Relaxed structures from a DFT study of these cases:
- an O vacancy with added S near the interface of amorphous Al2O3 on amorphous InGaZnO4
- an O vacancy near the interface of amorphous Al2O3 on amorphous InGaZnO4

They can include metastable forms and reference structures, such as a clean host or a free molecule. Learned potentials proposed many of the starting structures, and made any amorphous part.

A periodic cell (Al52Ga20In20O157SZn20, charge +1, net moment 1 μB), relaxed in r2SCAN:
270
Lattice="11 0 0 0 11 0 0 0 25.6374" pbc="T T T"
O 7.56 9.463 0.233
O 0.278 9.903 0.238
Ga 8.287 3.762 0.323
In 2.56 3.922 0.496
Zn 6.968 0.257 0.634
Zn 3.554 0.544 0.677
O 5.663 7.178 0.663
Ga 5.702 5.293 1.075
O 8.943 5.338 1.117
In 3.531 7.431 1.105
In 9.402 9.057 1.053
O 5.89 3.22 1.169
In 10.924 6.124 1.203
O 1.368 7.694 1.152
O 3.845 5.324 1.348
O 9.075 2.652 1.599
Zn 10.981 2.892 1.643
O 3.318 9.819 1.585
O 0.431 0.971 1.724
O 3.078 2.183 1.664
Zn 1.445 9.602 1.836
O 0.935 4.459 2.223
O 5.873 0.297 2.334
O 8.813 10.579 2.447
Ga 5.855 2.123 2.57
O 9.668 7.553 2.58
O 6.389 5.55 2.859
Ga 10.381 0.298 3.045
Zn 8.445 5.836 3.003
O 4.218 7.632 3.128
In 4.298 9.78 3.397
Ga 2.886 2.079 3.458
Zn 8.888 2.908 3.502
O 0.437 9.751 3.525
O 1.079 6.748 3.787
O 7.194 2.095 3.889
O 4.642 2.732 3.855
Zn 4.929 4.732 3.929
Ga 1.34 4.884 4.002
Ga 10.76 8.001 4.021
In 7.342 10.857 4.042
O 9.4 4.58 4.23
O 3.099 0.402 4.275
In 6.023 7.248 4.339
O 6.039 9.297 4.339
O 10.125 1.49 4.406
Zn 2.87 7.154 4.446
O 1.68 2.982 4.457
O 3.19 5.196 4.626
O 7.933 6.846 5.042
Zn 1.605 10.276 5.059
O 2.979 8.925 5.251
Ga 5.879 2.523 5.412
O 6.224 4.315 5.494
O 8.581 10.068 5.536
Zn 0.047 3.006 5.698
O 6.152 0.721 5.773
O 0.818 4.889 5.89
O 10.671 8.163 5.853
Zn 4.082 0.509 5.977
In 8.345 4.884 6.01
O 5.013 6.881 6.184
In 9.668 0.621 6.339
In 2.735 3.981 6.412
O 4.197 2.377 6.516
In 8.635 8.189 6.608
O 0.584 10.773 6.607
O 9.358 2.784 6.722
Zn 0.247 6.473 6.766
In 3.829 8.282 7.098
O 1.288 2.626 7.317
Zn 5.638 5.435 7.355
O 9.396 6.266 7.414
O 4.423 10.324 7.413
O 1.735 7.557 7.629
Ga 0.737 9.192 7.664
In 6.545 10.788 7.678
O 7.334 4.471 7.857
O 7.074 8.775 7.883
O 4.013 4.497 8.011
O 8.54 0.459 8.104
Zn 1.571 0.923 8.3
Ga 4.525 2.707 8.429
O 6.161 1.805 8.506
In 8.13 2.601 8.512
O 10.156 9.002 8.642
O 1.98 10.086 8.742
In 0.212 3.3 9
Zn 8.4 5.604 9.038
O 3.402 1.404 9.318
O 5.908 6.225 9.289
O 4.016 8.41 9.27
Ga 3.803 10.384 9.255
O 0.042 1.285 9.515
Zn 2.264 7.374 9.551
O 9.377 3.914 9.684
In 6.23 8.246 9.729
O 5.69 10.421 9.895
In 9.578 10.938 9.922
O 1.881 3.805 10.034
Ga 10.072 7.856 10.147
O 4.825 3.359 10.289
Ga 4.824 5.185 10.316
O 8.36 7.093 10.289
O 0.566 6.82 10.417
Zn 6.198 1.321 10.5
O 8.154 1.484 10.529
O 3.277 6.24 10.818
Ga 3.129 2.676 10.926
O 9.859 9.362 11.282
In 1.399 5.138 11.624
S 2.895 10.476 11.629
O 2.329 1.033 11.844
In 9.183 2.801 11.758
Zn 7.675 6.255 11.979
O 5.676 8.497 12.032
O 5.534 5.76 12.08
Ga 4.342 7.171 12.073
O 5.319 1.329 12.217
O 10.988 3.618 12.248
O 2.995 3.825 12.406
O 8.156 4.502 12.424
Zn 5.156 10.418 12.359
O 10.112 1.033 12.768
Ga 0.895 1.229 13.103
Ga 9.76 8.961 13.064
O 8.236 7.802 13.165
Zn 4.344 4.564 13.448
O 3.231 7.614 13.395
O 0.482 8.235 13.439
Ga 2.124 9.186 13.462
O 0.805 5.528 13.64
Ga 6.008 2.011 13.736
O 7.852 2.173 13.791
Ga 6.651 8.447 13.798
Al 0.091 3.972 14.047
O 5.941 3.803 14.122
Al 7.795 4.068 14.088
O 6.275 10.223 14.072
O 1.342 10.761 14.112
O 1.057 2.525 14.33
Al 0.624 6.918 14.631
O 9.46 9.909 14.582
In 9.324 1.021 14.822
O 9.476 3.862 14.841
O 7.466 5.612 15.021
O 4.116 5.723 15.206
O 5.703 7.632 15.225
O 3.07 9.267 15.156
Al 3.644 7.551 15.321
O 5.331 1.446 15.405
O 10.179 7.186 15.582
O 1.985 6.805 15.7
Al 6.189 10.928 15.704
O 3.097 3.429 15.825
Al 5.814 5.686 15.787
Al 1.926 10.443 15.812
Al 9.828 8.943 16.022
Al 1.423 2.537 16.097
O 0.683 4.276 16.091
Al 2.449 5.072 16.063
Al 8.611 6.484 16.09
O 7.835 0.283 16.249
O 2.278 1.033 16.36
O 10.539 1.884 16.436
Al 4.599 2.762 16.439
O 8.188 8.252 16.369
O 0.413 9.654 16.455
Al 9.824 3.579 16.666
O 5.716 4.135 16.792
O 5.512 9.745 16.805
Al 6.514 8.227 16.958
O 8.053 2.796 17.215
O 8.912 5.129 17.203
O 6.66 6.404 17.345
O 3.951 7.66 17.287
Al 7.266 4.309 17.629
O 2.691 10.15 17.701
Al 7.895 1.147 17.793
O 2.52 5.231 17.838
Al 4.168 9.308 17.86
O 4.292 1.957 17.962
O 1.529 2.602 18.084
Al 2.626 1.081 18.192
Al 0.941 9.574 18.17
Al 2.736 6.88 18.356
O 10.298 3.507 18.499
Al 1.157 4.326 18.642
O 1.368 7.934 18.591
O 6.475 0.529 18.652
Al 10.882 1.806 18.699
O 6.742 8.501 18.729
O 10.191 9.094 18.677
O 9.321 0.825 18.778
O 0.869 0.229 18.864
O 0.102 5.745 18.893
Al 9.447 5.035 19.23
Al 7.195 6.782 19.157
O 7.454 4.732 19.335
O 8.93 6.82 19.343
Al 10.679 7.428 19.317
Al 5.117 1.511 19.495
O 4.535 9.341 19.638
Al 9.46 10.323 19.708
Al 6.368 9.967 19.811
O 3.329 0.885 19.91
O 3.461 6.741 19.962
O 1.876 4.261 20.349
O 5.942 6.384 20.353
O 0.439 1.936 20.484
O 5.993 2.793 20.469
O 7.97 10.194 20.542
Al 0.96 0.214 20.759
Al 6.146 4.616 20.793
Al 4.841 7.759 20.762
O 5.556 0.345 20.891
O 2.039 9.757 20.854
O 9.774 4.697 20.958
O 0.095 7.463 21.038
Al 3.74 10.458 20.967
Al 2.951 5.48 21.078
O 10.421 10.409 21.133
Al 1.306 3.023 21.494
O 6.194 8.771 21.468
O 4.377 4.568 21.638
Al 6.599 1.647 21.836
Al 0.058 5.776 21.844
Al 1.652 8.174 21.793
O 3.606 8.266 22.02
O 1.834 6.288 22.179
Al 7.578 9.61 22.163
O 8.265 2.337 22.262
O 7.182 4.856 22.301
Al 8.86 4.195 22.401
O 2.696 2.463 22.506
O 1.003 0.472 22.566
O 0.461 4.003 22.66
O 3.859 10.933 22.77
Al 4.146 3.374 22.927
Al 10.602 10.243 22.908
O 6.968 0.093 23.024
O 9.051 9.074 23.015
O 5.612 2.403 23.134
O 9.771 5.931 23.108
Al 2.475 0.868 23.323
O 0.761 8.856 23.292
O 5.009 6.432 23.592
Al 6.566 5.76 23.705
Al 4.126 7.9 23.651
Al 9.261 7.454 23.779
Al 5.335 10.818 23.755
Al 8.721 1.736 23.882
O 10.001 0.536 24.211
O 9.317 3.544 24.215
O 7.56 7.163 24.205
Al 0.097 3.953 24.349
O 5.339 9.115 24.264
O 4.058 3.469 24.697
O 2.813 8.011 24.79
O 2.156 0.544 24.98
Al 5.72 2.643 25.017
Al 1.032 8.372 25.022
O 6.689 4.607 25.088
O 5.196 0.811 25.236
O 7.505 1.948 25.174
O 0.986 5.16 25.25
O 10.256 7.647 25.242
Al 6.534 8.213 25.218
O 0.6 2.589 25.351
Al 0.45 0.744 25.506

A periodic cell (Al52Ga20In20O157SZn20), relaxed in r2SCAN:
270
Lattice="11 0 0 0 11 0 0 0 25.6374" pbc="T T T"
O 7.577 9.481 0.22
O 0.289 9.918 0.228
Ga 8.303 3.766 0.308
In 2.571 3.955 0.48
Zn 6.967 0.262 0.678
Zn 3.565 0.546 0.685
O 5.709 7.185 0.657
In 9.417 9.091 1.046
Ga 5.693 5.299 1.076
O 8.962 5.341 1.103
In 3.579 7.51 1.074
O 1.392 7.72 1.141
O 5.844 3.235 1.166
In 10.946 6.148 1.188
O 3.837 5.386 1.31
O 3.092 2.217 1.629
O 9.095 2.67 1.59
Zn 10.997 2.898 1.632
O 3.35 9.805 1.575
O 0.416 0.975 1.729
Zn 1.473 9.65 1.83
O 0.932 4.475 2.183
O 5.82 0.288 2.337
O 8.786 10.621 2.424
O 9.642 7.559 2.546
Ga 5.793 2.122 2.562
O 6.387 5.552 2.863
Zn 8.445 5.828 2.966
Ga 10.359 0.312 3.062
O 4.292 7.689 3.083
Ga 2.843 2.04 3.421
Zn 8.852 2.888 3.488
O 0.39 9.737 3.476
In 4.277 9.872 3.465
O 1.03 6.712 3.722
O 7.164 2.092 3.796
O 4.594 2.689 3.882
Zn 4.973 4.701 3.972
Ga 1.323 4.863 3.978
Ga 10.734 8 3.983
O 2.922 0.366 4.109
In 7.369 10.923 4.097
O 9.36 4.552 4.249
Zn 2.86 7.114 4.256
In 6.036 7.317 4.275
O 1.621 2.992 4.354
O 6.025 9.383 4.445
O 10.091 1.477 4.456
O 3.188 5.183 4.568
O 7.935 6.879 4.975
Zn 1.609 10.241 4.99
O 2.932 8.846 5.088
O 8.757 10.043 5.427
Ga 5.702 2.425 5.495
O 6.167 4.23 5.517
Zn 0.122 2.936 5.66
O 10.661 8.136 5.796
O 6.599 0.904 5.915
O 0.836 4.882 5.893
In 8.272 4.965 5.953
O 5.044 6.817 6.09
In 9.735 0.549 6.431
In 2.783 4.053 6.399
O 4.133 2.338 6.581
In 8.653 8.224 6.568
O 0.77 10.758 6.648
Zn 0.263 6.495 6.73
In 3.86 8.302 6.88
O 9.702 2.63 7.005
Zn 2.712 0.927 7.104
O 1.484 2.519 7.178
Zn 5.642 5.398 7.345
O 4.146 10.416 7.251
O 9.385 6.28 7.37
O 1.727 7.622 7.551
In 6.352 10.8 7.617
O 7.012 8.778 7.729
Ga 0.748 9.235 7.74
O 7.404 4.42 7.781
O 4.005 4.513 8.043
O 8.427 0.401 8.1
In 8.07 2.539 8.489
Ga 4.407 2.697 8.546
O 6.068 1.862 8.634
O 10.076 9.021 8.575
In 0.229 3.034 8.805
Zn 8.507 5.506 9.012
O 4.182 8.318 8.96
O 3.319 1.165 9.104
O 1.894 9.781 9.124
Ga 3.869 10.227 9.158
O 5.93 6.108 9.253
Zn 2.254 7.615 9.515
O 10.94 1.119 9.569
O 9.406 3.795 9.624
In 6.287 8.146 9.602
O 5.75 10.35 9.721
In 9.36 10.891 9.928
O 1.689 3.927 9.965
Zn 1.636 0.454 10.113
Ga 9.982 7.894 10.103
O 8.31 7.065 10.207
Ga 4.666 5.257 10.271
O 4.521 3.394 10.368
O 0.498 6.946 10.359
Zn 6.117 1.209 10.525
O 8.072 1.461 10.563
O 3.204 6.402 10.721
Ga 2.848 3.012 11.154
O 9.772 9.359 11.283
In 1.23 5.361 11.566
S 3.246 9.642 11.566
O 2.109 1.44 11.69
In 9.169 2.822 11.692
Zn 7.519 6.262 11.934
O 5.428 5.864 11.987
Ga 4.269 7.414 11.98
O 5.916 8.439 12.015
O 10.929 3.725 12.153
O 5.333 1.238 12.254
O 8.125 4.524 12.393
O 2.835 4.246 12.499
Zn 5.171 10.348 12.521
O 10.131 1.129 12.805
Ga 0.954 1.293 13.095
Ga 9.776 8.918 13.083
O 8.323 7.705 13.209
Zn 4.35 4.835 13.429
O 3.282 7.432 13.505
O 0.501 8.239 13.479
Ga 2.178 9.119 13.456
Ga 5.979 2.066 13.717
O 0.634 5.587 13.664
O 7.823 2.216 13.826
Ga 6.727 8.383 13.811
Al 0.007 3.99 13.902
O 5.893 3.863 14.048
O 1.443 10.781 14.023
Al 7.788 4.09 14.07
O 6.333 10.162 14.117
O 1.018 2.624 14.343
O 9.471 9.916 14.572
Al 0.616 6.935 14.703
In 9.326 1.045 14.805
O 9.492 3.896 14.846
O 7.471 5.601 15.044
O 5.727 7.611 15.242
O 3.068 9.239 15.163
O 4.134 5.704 15.33
Al 3.657 7.518 15.337
O 5.346 1.448 15.39
O 10.192 7.221 15.671
Al 1.926 10.46 15.747
Al 6.219 10.933 15.707
Al 5.832 5.675 15.831
O 1.986 6.774 15.751
O 3.085 3.412 15.853
Al 9.81 8.978 16.049
Al 1.399 2.547 16.112
Al 2.491 5.062 16.124
Al 8.619 6.49 16.106
O 7.863 0.279 16.257
O 2.258 1.035 16.341
O 10.539 1.888 16.421
Al 4.6 2.75 16.434
O 0.711 4.279 16.375
O 8.165 8.262 16.356
O 0.423 9.688 16.425
Al 9.85 3.586 16.679
O 5.745 4.099 16.794
O 5.52 9.764 16.809
Al 6.494 8.223 16.952
O 8.074 2.787 17.222
O 8.913 5.126 17.218
O 3.975 7.681 17.305
O 6.663 6.398 17.367
Al 7.284 4.287 17.642
O 2.702 10.171 17.705
Al 7.919 1.145 17.798
O 2.604 5.235 17.891
Al 4.177 9.332 17.863
O 4.3 1.929 17.951
O 1.532 2.558 18.127
Al 0.954 9.584 18.136
Al 2.629 1.067 18.185
Al 2.755 6.898 18.361
O 10.281 3.488 18.532
Al 1.136 4.335 18.516
O 1.378 7.947 18.578
O 10.184 9.089 18.625
O 6.493 0.532 18.657
Al 10.894 1.805 18.742
O 6.746 8.503 18.727
O 9.335 0.819 18.79
O 0.861 0.206 18.886
O 0.098 5.754 18.855
Al 9.457 5.035 19.227
Al 7.201 6.785 19.156
O 7.458 4.726 19.345
O 8.933 6.823 19.349
Al 10.688 7.428 19.29
Al 5.122 1.505 19.491
O 4.552 9.352 19.642
Al 9.48 10.307 19.697
Al 6.384 9.969 19.806
O 3.343 0.879 19.913
O 3.465 6.772 19.974
O 1.845 4.28 20.314
O 5.948 6.388 20.355
O 0.434 1.911 20.519
O 5.991 2.796 20.465
O 7.988 10.184 20.535
Al 0.969 0.195 20.77
Al 6.15 4.62 20.787
Al 4.852 7.767 20.761
O 5.575 0.346 20.895
O 2.057 9.752 20.863
O 9.778 4.707 20.957
Al 2.943 5.475 21.042
O 0.113 7.458 21.014
Al 3.753 10.456 20.974
O 10.434 10.378 21.131
Al 1.313 3.042 21.463
O 6.209 8.774 21.474
O 4.373 4.57 21.619
Al 6.601 1.655 21.828
Al 0.074 5.774 21.829
Al 1.666 8.166 21.784
O 3.626 8.284 22.02
O 1.85 6.29 22.17
Al 7.591 9.616 22.159
O 8.266 2.341 22.256
O 7.185 4.857 22.302
Al 8.866 4.196 22.393
O 2.694 2.462 22.489
O 1.012 0.44 22.582
O 0.472 4.006 22.648
O 3.873 10.944 22.777
Al 4.145 3.375 22.908
Al 10.608 10.233 22.909
O 6.99 0.104 23.027
O 9.057 9.077 23.018
O 5.614 2.406 23.129
O 9.795 5.936 23.106
Al 2.48 0.872 23.323
O 0.758 8.834 23.287
O 5.025 6.441 23.593
Al 4.148 7.913 23.641
Al 6.579 5.762 23.708
Al 9.284 7.457 23.776
Al 5.353 10.831 23.758
Al 8.709 1.729 23.878
O 9.996 0.537 24.207
O 9.319 3.548 24.202
O 7.581 7.163 24.198
Al 0.101 3.96 24.333
O 5.362 9.124 24.262
O 4.06 3.487 24.676
O 2.83 8.041 24.77
O 2.163 0.557 24.985
Al 5.716 2.654 25.017
Al 1.048 8.384 25.02
O 6.697 4.611 25.092
O 5.206 0.821 25.237
O 7.506 1.963 25.183
O 0.99 5.172 25.226
O 10.265 7.662 25.246
Al 6.564 8.222 25.207
O 0.595 2.595 25.337
Al 0.452 0.757 25.5

A periodic cell (Al52Ga20In20O157SZn20, charge +1, net moment 1 μB), relaxed in r2SCAN:
270
Lattice="11 0 0 0 11 0 0 0 25.6374" pbc="T T T"
O 7.576 9.488 0.226
O 0.282 9.926 0.246
Ga 8.304 3.773 0.316
In 2.58 3.962 0.493
Zn 6.969 0.267 0.687
Zn 3.562 0.545 0.686
O 5.705 7.195 0.662
Ga 5.7 5.31 1.077
O 8.968 5.348 1.108
In 3.58 7.516 1.085
In 9.413 9.094 1.054
O 5.859 3.243 1.173
In 10.949 6.154 1.181
O 1.394 7.726 1.15
O 3.845 5.389 1.335
O 3.103 2.215 1.639
O 9.099 2.676 1.598
Zn 0.001 2.91 1.64
O 3.344 9.822 1.605
O 0.424 0.987 1.744
Zn 1.467 9.649 1.842
O 0.937 4.49 2.188
O 5.829 0.297 2.356
O 8.783 10.631 2.434
Ga 5.788 2.131 2.565
O 9.643 7.567 2.558
O 6.394 5.568 2.868
Zn 8.45 5.837 2.965
Ga 10.356 0.324 3.066
O 4.29 7.7 3.098
Ga 2.847 2.043 3.429
Zn 8.846 2.901 3.49
O 0.385 9.748 3.489
In 4.275 9.884 3.491
O 7.153 2.119 3.816
O 1.028 6.721 3.751
O 4.594 2.71 3.887
Zn 4.966 4.717 3.953
Ga 1.327 4.873 3.983
Ga 10.732 8.011 3.997
In 7.366 10.931 4.101
O 2.943 0.392 4.179
O 9.366 4.561 4.255
Zn 2.858 7.129 4.269
In 6.037 7.329 4.283
O 1.623 3.004 4.351
O 10.087 1.485 4.467
O 6.024 9.393 4.467
O 3.191 5.196 4.589
O 7.935 6.892 4.991
Zn 1.602 10.243 4.991
O 2.928 8.854 5.114
O 8.754 10.047 5.437
Ga 5.732 2.447 5.476
O 6.162 4.262 5.522
Zn 0.128 2.934 5.646
O 10.673 8.154 5.819
O 6.603 0.917 5.922
O 0.84 4.879 5.91
In 8.278 4.976 5.954
O 5.041 6.834 6.107
In 9.739 0.552 6.434
In 2.793 4.071 6.409
O 4.156 2.37 6.587
In 8.652 8.233 6.577
Zn 0.26 6.493 6.726
O 0.776 10.764 6.662
In 3.851 8.299 6.907
Zn 2.744 0.93 7.031
O 9.721 2.637 7.019
O 1.508 2.52 7.172
Zn 5.658 5.393 7.314
O 4.156 10.412 7.256
O 9.385 6.287 7.376
O 1.738 7.605 7.563
In 6.362 10.807 7.617
O 7.007 8.788 7.739
Ga 0.744 9.215 7.717
O 7.413 4.409 7.783
O 8.431 0.405 8.103
O 4.016 4.526 8.094
In 8.082 2.542 8.509
Ga 4.414 2.676 8.533
O 6.074 1.854 8.639
O 10.077 9.014 8.57
In 0.211 3.06 8.755
Zn 8.507 5.506 9.009
O 4.154 8.337 9.024
O 3.305 1.157 9.082
O 1.883 9.759 9.132
O 5.929 6.122 9.225
Ga 3.868 10.241 9.153
Zn 2.227 7.606 9.53
O 10.887 1.171 9.582
O 9.425 3.819 9.644
In 6.272 8.152 9.597
O 5.743 10.356 9.742
In 9.344 10.887 9.934
Zn 1.585 0.497 9.965
O 1.673 3.881 9.985
Ga 4.629 5.219 10.143
Ga 9.981 7.883 10.09
O 8.3 7.066 10.205
O 4.513 3.36 10.364
O 0.488 6.91 10.356
Zn 6.127 1.224 10.532
O 8.075 1.476 10.561
O 3.217 6.391 10.72
Ga 2.855 2.98 11.152
O 9.772 9.35 11.265
In 1.151 5.289 11.569
S 3.152 10.028 11.641
O 2.118 1.356 11.661
In 9.207 2.797 11.713
Zn 7.565 6.22 11.916
O 5.474 5.744 11.954
Ga 4.331 7.203 12.019
O 5.761 8.445 12.019
O 5.337 1.26 12.258
O 10.982 3.609 12.26
O 8.165 4.503 12.395
O 2.817 4.207 12.504
Zn 5.193 10.368 12.541
O 10.103 1.025 12.771
Ga 0.906 1.244 13.063
O 8.269 7.739 13.146
Ga 9.752 8.943 13.067
Zn 4.365 4.697 13.418
O 3.269 7.511 13.429
O 0.475 8.243 13.452
Ga 2.146 9.112 13.466
O 0.553 5.602 13.6
Ga 6.01 2.036 13.735
O 7.844 2.184 13.799
Ga 6.697 8.377 13.814
O 1.43 10.764 14.033
O 5.925 3.835 14.074
Al 0.083 3.976 14.059
Al 7.811 4.072 14.067
O 6.339 10.16 14.12
O 1.037 2.511 14.334
O 9.46 9.908 14.575
Al 0.579 6.929 14.667
In 9.339 1.037 14.809
O 9.467 3.826 14.854
O 7.481 5.604 15.022
O 5.71 7.603 15.23
O 3.07 9.231 15.153
O 4.131 5.702 15.263
Al 3.653 7.517 15.322
O 5.357 1.435 15.4
O 1.983 6.769 15.669
O 10.177 7.218 15.661
Al 6.226 10.921 15.725
O 3.107 3.409 15.826
Al 5.831 5.664 15.799
Al 1.938 10.451 15.761
Al 9.809 8.975 16.05
Al 1.429 2.531 16.089
O 0.697 4.278 16.056
Al 2.467 5.053 16.067
Al 8.602 6.493 16.115
O 7.869 0.281 16.261
O 2.286 1.026 16.346
O 8.157 8.269 16.347
Al 4.609 2.746 16.436
O 0.423 9.683 16.422
O 10.552 1.879 16.459
Al 9.823 3.569 16.671
O 5.742 4.108 16.787
O 5.513 9.743 16.806
Al 6.496 8.215 16.957
O 8.072 2.79 17.238
O 8.921 5.123 17.209
O 6.678 6.391 17.347
O 3.956 7.655 17.29
Al 7.28 4.299 17.642
O 2.703 10.154 17.694
Al 7.913 1.144 17.806
O 2.524 5.227 17.839
Al 4.17 9.306 17.862
O 4.304 1.941 17.957
O 1.545 2.601 18.076
Al 0.955 9.584 18.135
Al 2.635 1.072 18.182
Al 2.738 6.877 18.357
O 10.32 3.514 18.499
O 1.373 7.942 18.569
O 10.19 9.1 18.633
O 6.486 0.525 18.651
Al 10.896 1.804 18.68
Al 1.169 4.32 18.653
O 6.739 8.491 18.727
O 9.335 0.826 18.789
O 0.88 0.226 18.855
O 0.121 5.748 18.9
Al 9.462 5.04 19.226
Al 7.205 6.778 19.16
O 7.464 4.736 19.343
O 8.943 6.826 19.326
Al 10.693 7.435 19.299
Al 5.125 1.508 19.495
O 4.544 9.343 19.639
Al 9.475 10.317 19.699
Al 6.378 9.963 19.809
O 3.338 0.885 19.909
O 3.464 6.744 19.961
O 1.891 4.258 20.353
O 5.948 6.385 20.354
O 0.455 1.936 20.472
O 5.998 2.796 20.469
O 7.984 10.182 20.533
Al 0.975 0.217 20.75
Al 6.154 4.62 20.8
Al 4.849 7.763 20.758
O 5.568 0.345 20.891
O 2.053 9.761 20.857
O 9.777 4.71 20.956
O 0.105 7.476 21.024
Al 3.752 10.461 20.971
Al 2.959 5.484 21.081
O 10.439 10.402 21.122
Al 1.314 3.018 21.495
O 6.204 8.774 21.468
O 4.387 4.575 21.643
Al 6.606 1.653 21.836
Al 0.064 5.786 21.836
Al 1.659 8.182 21.791
O 3.617 8.27 22.015
O 1.837 6.296 22.174
Al 7.588 9.616 22.16
O 8.271 2.345 22.265
O 7.19 4.862 22.308
Al 8.87 4.2 22.401
O 2.704 2.467 22.512
O 1.011 0.482 22.56
O 0.459 4.002 22.652
O 3.871 10.94 22.776
Al 4.154 3.378 22.928
Al 10.61 10.256 22.902
O 6.984 0.104 23.022
O 9.063 9.087 23.012
O 5.617 2.402 23.138
O 9.788 5.945 23.107
Al 2.481 0.87 23.327
O 0.768 8.867 23.291
O 5.025 6.449 23.599
Al 4.146 7.92 23.643
Al 6.581 5.771 23.712
Al 9.282 7.469 23.777
Al 5.351 10.837 23.762
Al 8.718 1.739 23.888
O 10.007 0.546 24.209
O 9.323 3.554 24.214
O 7.58 7.176 24.199
Al 0.107 3.959 24.343
O 5.361 9.13 24.262
O 4.071 3.493 24.693
O 2.831 8.053 24.778
O 2.158 0.545 24.985
Al 5.722 2.653 25.027
Al 1.049 8.401 25.026
O 6.705 4.623 25.1
O 5.207 0.822 25.246
O 7.51 1.965 25.189
O 1 5.174 25.227
O 10.271 7.671 25.244
Al 6.561 8.231 25.21
O 0.603 2.597 25.349
Al 0.453 0.761 25.512
